Relaxed structures: P42/mnm IrO2(101) on P6/mmm NbB2(11-20)

3 cells of IrO2(101) on 4 of NbB2(11-20), with [10-1] along [1-100]; the film is strained by −1.0% and −2.0% in the plane and +1.1% along its normal. The learned potential PET-MAD placed the film on the substrate, for up to three pairs of terminations. DFT then relaxed up to 6 Å on each side of the interface, with the rest of the substrate held and the rest of the film rigid, and the same atoms of each slab alone.

The interface (64 B, 30 Ir, 32 Nb and 60 O atoms), relaxed in r2SCAN+rVV10:
186
Lattice="0 5.3663 0 -13.2784 0 0 0 0 38.4" pbc="T T F"
B -11.619 0.867 7.08
B -8.299 0.867 7.08
B -4.98 0.867 7.08
B -1.66 0.867 7.08
Nb -9.961 2.679 7.141
Nb -6.641 2.679 7.141
Nb -3.322 2.679 7.141
Nb -0.002 2.679 7.141
B -11.619 4.494 7.079
B -8.299 4.494 7.079
B -4.98 4.494 7.079
B -1.66 4.494 7.079
B -11.62 1.786 8.599
B -8.3 1.786 8.599
B -4.981 1.786 8.599
B -1.661 1.786 8.599
B -11.62 3.578 8.599
B -8.3 3.578 8.599
B -4.98 3.578 8.599
B -1.661 3.578 8.599
Nb -9.958 5.365 8.574
Nb -6.639 5.365 8.574
Nb -3.319 5.365 8.574
Nb 0.001 5.365 8.574
B -11.62 0.892 10.159
B -8.301 0.892 10.159
B -4.981 0.892 10.159
B -1.661 0.892 10.159
Nb -9.959 2.683 10.157
Nb -6.639 2.683 10.157
Nb -3.319 2.683 10.157
Nb 0 2.683 10.157
B -11.62 4.473 10.158
B -8.3 4.473 10.158
B -4.98 4.473 10.158
B -1.661 4.473 10.158
Nb -9.959 0 11.699
Nb -6.639 0 11.699
Nb -3.32 0 11.699
Nb 0 0 11.699
B -11.619 1.789 11.699
B -8.299 1.789 11.699
B -4.979 1.789 11.699
B -1.66 1.789 11.699
B -11.619 3.578 11.699
B -8.299 3.578 11.699
B -4.979 3.578 11.699
B -1.66 3.578 11.699
B -8.286 0.898 13.242
B -8.304 4.474 13.236
B -11.639 0.904 13.257
B -4.962 0.893 13.252
B -1.664 0.901 13.27
Nb -9.968 2.677 13.256
Nb -6.63 2.685 13.261
Nb -3.312 2.685 13.269
Nb -0.009 2.691 13.267
B -11.625 4.484 13.251
B -4.966 4.474 13.253
B -1.666 4.48 13.269
Nb -9.947 0.024 14.756
Nb -3.322 0.006 14.822
Nb -0.025 0.02 14.834
B -11.647 1.799 14.806
B -8.287 1.786 14.789
B -4.959 1.784 14.798
B -1.669 1.8 14.828
B -11.624 3.596 14.791
B -8.31 3.577 14.772
B -4.963 3.581 14.799
B -1.674 3.599 14.839
Nb -6.636 5.362 14.753
Nb -9.953 2.652 16.293
Nb -6.642 2.696 16.303
Nb -3.343 2.66 16.309
Nb -0.013 2.729 16.305
B -11.586 4.508 16.3
B -8.313 4.473 16.306
B -11.642 0.917 16.401
B -8.256 0.89 16.378
B -5.008 0.886 16.351
B -1.692 0.921 16.433
B -4.958 4.439 16.382
B -1.691 4.506 16.452
Nb -6.616 5.272 17.747
Nb -9.916 0.002 17.776
B -11.528 3.616 17.755
B -8.446 3.579 17.79
Nb -13.25 0.035 17.892
Nb -3.45 0.087 17.925
B -5.182 1.762 17.915
B -11.624 1.927 17.903
B -8.181 1.893 17.917
B -4.901 3.489 17.928
B -1.553 1.745 17.985
B -1.301 3.365 18.583
O -11.597 4.391 19.016
O -12.237 1.647 19.175
O -2.349 4.182 19.241
O -7.859 1.689 19.289
O -3.489 1.547 19.503
O -6.891 4.477 19.514
Ir -1.756 0.727 19.989
Ir -13.053 3.405 20.024
Ir -4.08 3.424 19.992
Ir -8.506 3.503 20.017
Ir -10.658 0.735 20.051
Ir -6.177 0.846 20.094
O -9.974 2.399 20.799
O -1.068 2.317 20.934
O -5.547 2.522 20.865
O -9.249 5.088 20.901
O -4.758 5.118 20.872
O -0.335 5.071 20.884
O -7.039 0.901 21.948
O -12.034 3.634 21.931
O -3.247 3.561 21.922
O -2.58 0.834 21.971
O -11.541 0.95 22.003
O -7.751 3.546 21.976
Ir -10.699 2.534 22.721
Ir -1.864 2.494 22.738
Ir -6.277 2.554 22.721
Ir -12.889 5.198 22.746
Ir -8.468 5.216 22.722
Ir -4.031 5.199 22.709
O -9.297 1.446 23.537
O -4.858 1.458 23.516
O -9.856 4.132 23.541
O -5.45 4.145 23.529
O -1.012 4.097 23.537
O -0.472 1.416 23.562
O -12.069 0.027 24.533
O -7.634 0.035 24.516
O -3.216 0.028 24.517
O -11.528 2.719 24.512
O -7.096 2.71 24.524
O -2.687 2.72 24.525
Ir -12.903 1.619 25.338
Ir -8.477 1.619 25.338
Ir -4.051 1.619 25.338
Ir -10.689 4.302 25.338
Ir -6.263 4.302 25.338
Ir -1.837 4.302 25.338
O -9.798 0.486 26.182
O -5.372 0.486 26.182
O -0.946 0.486 26.182
O -9.368 3.169 26.181
O -4.942 3.169 26.181
O -0.516 3.169 26.181
O -12.045 1.83 27.122
O -7.619 1.83 27.122
O -3.192 1.83 27.122
O -11.551 4.513 27.121
O -7.125 4.513 27.121
O -2.699 4.513 27.121
Ir -10.707 0.724 27.964
Ir -6.281 0.724 27.964
Ir -1.855 0.724 27.964
Ir -12.888 3.407 27.964
Ir -8.462 3.407 27.964
Ir -4.036 3.407 27.964
O -9.309 5.003 28.749
O -4.883 5.003 28.749
O -0.457 5.003 28.749
O -9.855 2.316 28.75
O -5.428 2.316 28.75
O -1.002 2.316 28.75
O -11.554 0.966 29.759
O -7.128 0.966 29.759
O -2.702 0.966 29.759
O -12.046 3.649 29.761
O -7.62 3.649 29.761
O -3.193 3.649 29.761
Ir -10.58 2.576 30.558
Ir -6.154 2.576 30.558
Ir -1.727 2.576 30.558
Ir -13.018 5.258 30.559
Ir -8.592 5.258 30.559
Ir -4.166 5.258 30.559
O -9.321 1.418 31.386
O -4.894 1.418 31.386
O -0.468 1.418 31.386
O -9.854 4.102 31.391
O -5.428 4.102 31.391
O -1.002 4.102 31.391

The strained slab of P42/mnm IrO2(101) alone (30 Ir and 60 O atoms), relaxed in r2SCAN+rVV10:
90
Lattice="0 5.3663 0 -13.2784 0 0 0 0 25.6" pbc="T T F"
O -12.043 1.925 6.794
O -7.617 1.925 6.794
O -3.19 1.925 6.794
O -11.53 4.608 6.794
O -7.104 4.608 6.794
O -2.678 4.607 6.794
Ir -10.777 0.754 7.587
Ir -6.351 0.754 7.587
Ir -1.925 0.754 7.587
Ir -12.796 3.437 7.587
Ir -8.37 3.437 7.587
Ir -3.944 3.437 7.587
O -9.822 2.366 8.372
O -5.395 2.366 8.372
O -0.969 2.366 8.372
O -9.326 5.05 8.372
O -0.473 5.05 8.372
O -4.899 5.05 8.372
O -11.511 1.018 9.388
O -7.085 1.018 9.388
O -2.659 1.018 9.388
O -12.061 3.701 9.388
O -7.635 3.701 9.389
O -3.209 3.701 9.389
Ir -10.661 2.605 10.171
Ir -6.235 2.605 10.171
Ir -1.809 2.605 10.171
Ir -12.911 5.288 10.171
Ir -8.485 5.288 10.171
Ir -4.059 5.288 10.171
O -9.313 1.503 11.015
O -4.887 1.503 11.015
O -0.461 1.503 11.015
O -9.833 4.186 11.014
O -5.407 4.186 11.014
O -0.981 4.186 11.014
O -12.037 0.128 11.966
O -7.611 0.128 11.966
O -3.185 0.128 11.966
O -11.535 2.812 11.966
O -7.109 2.812 11.966
O -2.683 2.812 11.966
Ir -12.893 1.7 12.798
Ir -8.467 1.7 12.798
Ir -4.041 1.7 12.798
Ir -10.679 4.383 12.798
Ir -6.253 4.383 12.798
Ir -1.827 4.383 12.798
O -9.788 0.567 13.641
O -5.362 0.567 13.641
O -0.936 0.567 13.641
O -9.358 3.25 13.64
O -4.932 3.25 13.64
O -0.506 3.25 13.64
O -12.035 1.911 14.581
O -7.609 1.911 14.581
O -3.182 1.911 14.581
O -11.541 4.594 14.58
O -7.115 4.594 14.58
O -2.688 4.594 14.58
Ir -10.697 0.805 15.424
Ir -6.271 0.805 15.424
Ir -1.845 0.805 15.424
Ir -12.878 3.488 15.424
Ir -8.452 3.488 15.424
Ir -4.026 3.488 15.424
O -9.845 2.397 16.21
O -5.418 2.397 16.21
O -0.992 2.397 16.21
O -9.299 5.084 16.209
O -4.873 5.084 16.209
O -0.447 5.084 16.209
O -11.544 1.047 17.218
O -7.118 1.047 17.218
O -2.692 1.047 17.218
O -12.036 3.73 17.22
O -7.61 3.73 17.22
O -3.183 3.73 17.22
Ir -10.57 2.657 18.017
Ir -6.144 2.657 18.017
Ir -1.718 2.657 18.017
Ir -13.008 5.339 18.018
Ir -8.582 5.339 18.018
Ir -4.156 5.339 18.018
O -9.311 1.499 18.846
O -4.885 1.499 18.846
O -0.458 1.499 18.846
O -9.844 4.183 18.851
O -5.418 4.183 18.851
O -0.992 4.183 18.851
